Relaxed surfaces of AlInPd4 (Pmn21)

Miller indices refer to the conventional cell with roughly a = 4.1 Å, b = 5.5 Å, c = 8.1 Å. A slab's termination, or an adsorbate's site, needn't be the most stable one. Unless it was free, the lattice is the bulk crystal's, which may come from another functional.

A (120) slab (8 Al, 8 In and 32 Pd atoms), relaxed in RPBE:
48
Lattice="8.2274 0 0 0 10.1404 0 0 0 22.1511" pbc="T T F"
In 3.274 8.239 7.027
Pd 1.779 0.807 7.316
Pd 2.333 5.696 7.319
Pd 3.512 3.173 7.446
Al 0.832 3.167 7.522
In 7.336 0.188 7.636
Pd 0.583 8.011 7.57
Pd 4.65 0.306 7.783
Pd 6.394 2.816 7.818
Pd 7.736 5.372 7.822
Al 5.065 5.261 7.945
Pd 5.898 7.786 7.899
Pd 1.838 4.247 9.599
Pd 3.593 6.691 9.627
Pd 2.292 9.202 9.552
In 3.254 1.625 9.651
Al 0.869 6.69 9.672
Pd 0.543 1.413 9.831
Pd 4.706 3.88 10.065
Al 4.98 8.876 10.108
In 7.407 3.729 10.187
Pd 6.395 6.308 10.172
Pd 7.669 8.903 10.167
Pd 5.924 1.183 10.289
Pd 1.81 7.74 11.862
Al 0.866 0.047 12.043
Pd 3.555 0.02 11.984
Pd 2.281 2.615 11.979
In 3.293 5.194 11.964
Pd 0.592 5.043 12.086
Pd 4.656 7.51 12.32
Al 4.983 2.233 12.479
Pd 7.707 2.232 12.524
In 7.368 7.298 12.5
Pd 5.951 4.676 12.552
Pd 6.406 9.861 12.599
Al 0.951 3.661 14.206
Pd 1.784 1.137 14.252
Pd 3.622 3.551 14.329
Pd 2.28 6.106 14.333
Pd 0.536 8.617 14.368
In 3.222 8.735 14.515
Pd 4.697 0.911 14.581
Al 4.946 5.756 14.629
Pd 7.626 5.75 14.705
Pd 6.447 3.227 14.832
Pd 5.893 8.115 14.836
In 7.387 0.684 15.124

A (120) slab with H added as an adsorbate (8 Al, 1 H, 8 In and 32 Pd atoms), relaxed in RPBE with the first 24 atoms held:
49
Lattice="8.2274 0 0 0 10.1404 0 0 0 22.1511" pbc="T T F"
In 3.274 8.239 5.777
Pd 1.779 0.807 6.066
Pd 2.333 5.696 6.069
Pd 3.512 3.173 6.196
Al 0.832 3.167 6.272
Pd 0.583 8.011 6.32
In 7.336 0.188 6.386
Pd 4.65 0.306 6.533
Pd 6.394 2.816 6.568
Pd 7.736 5.372 6.572
Pd 5.898 7.786 6.649
Al 5.065 5.261 6.695
Pd 1.838 4.247 8.349
Pd 2.292 9.202 8.302
In 3.254 1.625 8.401
Al 0.869 6.69 8.422
Pd 3.593 6.691 8.377
Pd 0.543 1.413 8.581
Pd 4.706 3.88 8.815
In 7.407 3.729 8.937
Pd 6.395 6.308 8.922
Al 4.98 8.876 8.858
Pd 7.669 8.903 8.917
Pd 5.924 1.183 9.039
Pd 1.802 7.744 10.642
Pd 3.559 0.009 10.726
Pd 2.289 2.607 10.733
In 3.296 5.188 10.721
Al 0.871 0.035 10.762
Pd 0.594 5.027 10.855
Pd 4.664 7.496 11.057
Al 4.995 2.206 11.24
Pd 7.719 2.202 11.256
Pd 5.96 4.652 11.291
In 7.384 7.296 11.273
Pd 6.39 9.843 11.327
Pd 1.773 1.043 12.964
Al 0.954 3.612 12.956
Pd 3.637 3.487 13.087
Pd 2.308 6.03 13.112
In 3.232 8.684 13.223
Pd 4.704 0.861 13.333
Pd 0.539 8.447 13.324
Al 4.96 5.691 13.388
Pd 7.61 5.737 13.506
Pd 6.473 3.177 13.558
Pd 5.923 8.061 13.633
In 7.401 0.608 13.847
H 7.558 7.386 14.335

A (120) slab with H added as an adsorbate (8 Al, 1 H, 8 In and 32 Pd atoms), relaxed in RPBE with the first 24 atoms held:
49
Lattice="8.2274 0 0 0 10.1404 0 0 0 22.1511" pbc="T T F"
In 3.274 8.239 5.777
Pd 1.779 0.807 6.066
Pd 2.333 5.696 6.069
Pd 3.512 3.173 6.196
Al 0.832 3.167 6.272
Pd 0.583 8.011 6.32
In 7.336 0.188 6.386
Pd 4.65 0.306 6.533
Pd 6.394 2.816 6.568
Pd 7.736 5.372 6.572
Pd 5.898 7.786 6.649
Al 5.065 5.261 6.695
Pd 1.838 4.247 8.349
Pd 2.292 9.202 8.302
In 3.254 1.625 8.401
Al 0.869 6.69 8.422
Pd 3.593 6.691 8.377
Pd 0.543 1.413 8.581
Pd 4.706 3.88 8.815
In 7.407 3.729 8.937
Pd 6.395 6.308 8.922
Al 4.98 8.876 8.858
Pd 7.669 8.903 8.917
Pd 5.924 1.183 9.039
Pd 1.799 7.741 10.614
Pd 3.543 0.016 10.745
Pd 2.288 2.615 10.738
In 3.302 5.183 10.725
Al 0.849 0.038 10.79
Pd 0.598 5.036 10.834
Pd 4.65 7.505 11.05
Al 4.979 2.221 11.252
Pd 7.707 2.226 11.283
Pd 5.964 4.669 11.288
In 7.366 7.288 11.252
Pd 6.379 9.846 11.335
Pd 1.739 1.097 12.988
Al 0.915 3.639 12.955
Pd 2.265 6.078 13.079
Pd 3.552 3.508 13.166
Pd 0.52 8.561 13.153
In 3.21 8.702 13.247
Pd 4.665 0.897 13.376
Al 4.936 5.696 13.393
Pd 7.614 5.712 13.449
Pd 6.335 3.205 13.623
Pd 5.879 8.074 13.574
In 7.361 0.651 13.844
H 4.739 2.478 14.281

A (120) slab with H added as an adsorbate (8 Al, 1 H, 8 In and 32 Pd atoms), relaxed in RPBE with the first 24 atoms held:
49
Lattice="8.2274 0 0 0 10.1404 0 0 0 22.1511" pbc="T T F"
In 3.274 8.239 5.777
Pd 1.779 0.807 6.066
Pd 2.333 5.696 6.069
Pd 3.512 3.173 6.196
Al 0.832 3.167 6.272
Pd 0.583 8.011 6.32
In 7.336 0.188 6.386
Pd 4.65 0.306 6.533
Pd 6.394 2.816 6.568
Pd 7.736 5.372 6.572
Pd 5.898 7.786 6.649
Al 5.065 5.261 6.695
Pd 1.838 4.247 8.349
Pd 2.292 9.202 8.302
In 3.254 1.625 8.401
Al 0.869 6.69 8.422
Pd 3.593 6.691 8.377
Pd 0.543 1.413 8.581
Pd 4.706 3.88 8.815
In 7.407 3.729 8.937
Pd 6.395 6.308 8.922
Al 4.98 8.876 8.858
Pd 7.669 8.903 8.917
Pd 5.924 1.183 9.039
Pd 1.812 7.741 10.617
Pd 3.559 0.013 10.728
Pd 2.288 2.617 10.73
In 3.292 5.199 10.741
Al 0.87 0.039 10.758
Pd 0.593 5.035 10.819
Pd 4.667 7.503 11.051
Al 4.994 2.217 11.234
Pd 7.716 2.219 11.26
Pd 5.961 4.67 11.3
In 7.387 7.299 11.274
Pd 6.409 9.846 11.343
Al 0.951 3.621 12.945
Pd 1.757 1.051 12.957
Pd 3.618 3.505 13.081
Pd 2.262 6.046 13.174
In 3.221 8.702 13.225
Pd 4.689 0.879 13.329
Pd 0.535 8.463 13.314
Al 4.938 5.705 13.392
Pd 7.625 5.7 13.476
Pd 6.434 3.179 13.562
Pd 5.873 8.071 13.589
In 7.385 0.619 13.854
H 0.688 6.795 14.103
